Relaxed crystal structures

La4Ni3Pb4 (R3), relaxed in r2SCAN:
{"group": "R3", "cell": {"a": 9.851, "c": 10.405}, "sites": [["La", "3a", 0, 0, 0], ["La", "9b", 0.0101, 0.7588, 0.5497], ["Ni", "9b", 0.0316, 0.1567, 0.7419], ["Pb", "3a", 0, 0, 0.328], ["Pb", "9b", 0.0635, 0.3473, 0.9427]]}

Y4Ni3Pb4 (R3), relaxed in r2SCAN:
{"group": "R3", "cell": {"a": 9.557, "c": 10.126}, "sites": [["Y", "3a", 0, 0, 0], ["Y", "9b", 0.0108, 0.7647, 0.5488], ["Ni", "9b", 0.0006, 0.1454, 0.7488], ["Pb", "3a", 0, 0, 0.3169], ["Pb", "9b", 0.0565, 0.3371, 0.9605]]}

Y4Pd3Pb4 (R3), relaxed in r2SCAN:
{"group": "R3", "cell": {"a": 9.939, "c": 10.218}, "sites": [["Y", "3a", 0, 0, 0], ["Y", "9b", 0.0304, 0.7863, 0.5474], ["Pd", "9b", -0.0256, 0.1458, 0.7476], ["Pb", "3a", 0, 0, 0.3096], ["Pb", "9b", 0.078, 0.3373, 0.9747]]}

Y4Ni3Sn4 (R3), relaxed in r2SCAN:
{"group": "R3", "cell": {"a": 9.215, "c": 10.147}, "sites": [["Y", "3a", 0, 0, 0], ["Y", "9b", 0.0145, 0.7534, 0.5279], ["Ni", "9b", 0.0234, 0.1616, 0.7409], ["Sn", "3a", 0, 0, 0.3126], ["Sn", "9b", 0.0593, 0.3454, 0.944]]}

Sc4Ni3Sn4 (R3), relaxed in r2SCAN:
{"group": "R3", "cell": {"a": 9.089, "c": 9.5}, "sites": [["Sc", "3a", 0, 0, 0], ["Sc", "9b", 0.018, 0.7706, 0.5527], ["Ni", "9b", -0.006, 0.1481, 0.7476], ["Sn", "3a", 0, 0, 0.321], ["Sn", "9b", 0.0661, 0.3399, 0.9601]]}

La4Pd3Pb4 (R3), relaxed in r2SCAN:
{"group": "R3", "cell": {"a": 9.943, "c": 10.905}, "sites": [["La", "3a", 0, 0, 0], ["La", "9b", 0.0036, 0.7535, 0.5355], ["Pd", "9b", 0.0326, 0.174, 0.7275], ["Pb", "3a", 0, 0, 0.3194], ["Pb", "9b", 0.0761, 0.3474, 0.9399]]}

La4Ni3Sn4 (R3), relaxed in r2SCAN:
{"group": "R3", "cell": {"a": 9.589, "c": 10.382}, "sites": [["La", "3a", 0, 0, 0], ["La", "9b", 0.0158, 0.7591, 0.5382], ["Ni", "9b", 0.0245, 0.1617, 0.7399], ["Sn", "3a", 0, 0, 0.3175], ["Sn", "9b", 0.0674, 0.3524, 0.9407]]}

La4Pd3Sn4 (R3), relaxed in r2SCAN:
{"group": "R3", "cell": {"a": 9.664, "c": 10.939}, "sites": [["La", "3a", 0, 0, 0], ["La", "9b", 0.0138, 0.7569, 0.5208], ["Pd", "9b", 0.0254, 0.1783, 0.7244], ["Sn", "3a", 0, 0, 0.3067], ["Sn", "9b", 0.0808, 0.3532, 0.9327]]}

Sc4Ni3Pb4 (R3), relaxed in r2SCAN:
{"group": "R3", "cell": {"a": 9.526, "c": 9.454}, "sites": [["Sc", "3a", 0, 0, 0], ["Sc", "9b", 0.0384, 0.8029, 0.579], ["Ni", "9b", -0.0377, 0.1263, 0.7727], ["Pb", "3a", 0, 0, 0.3178], ["Pb", "9b", 0.0633, 0.3271, 1.0209]]}
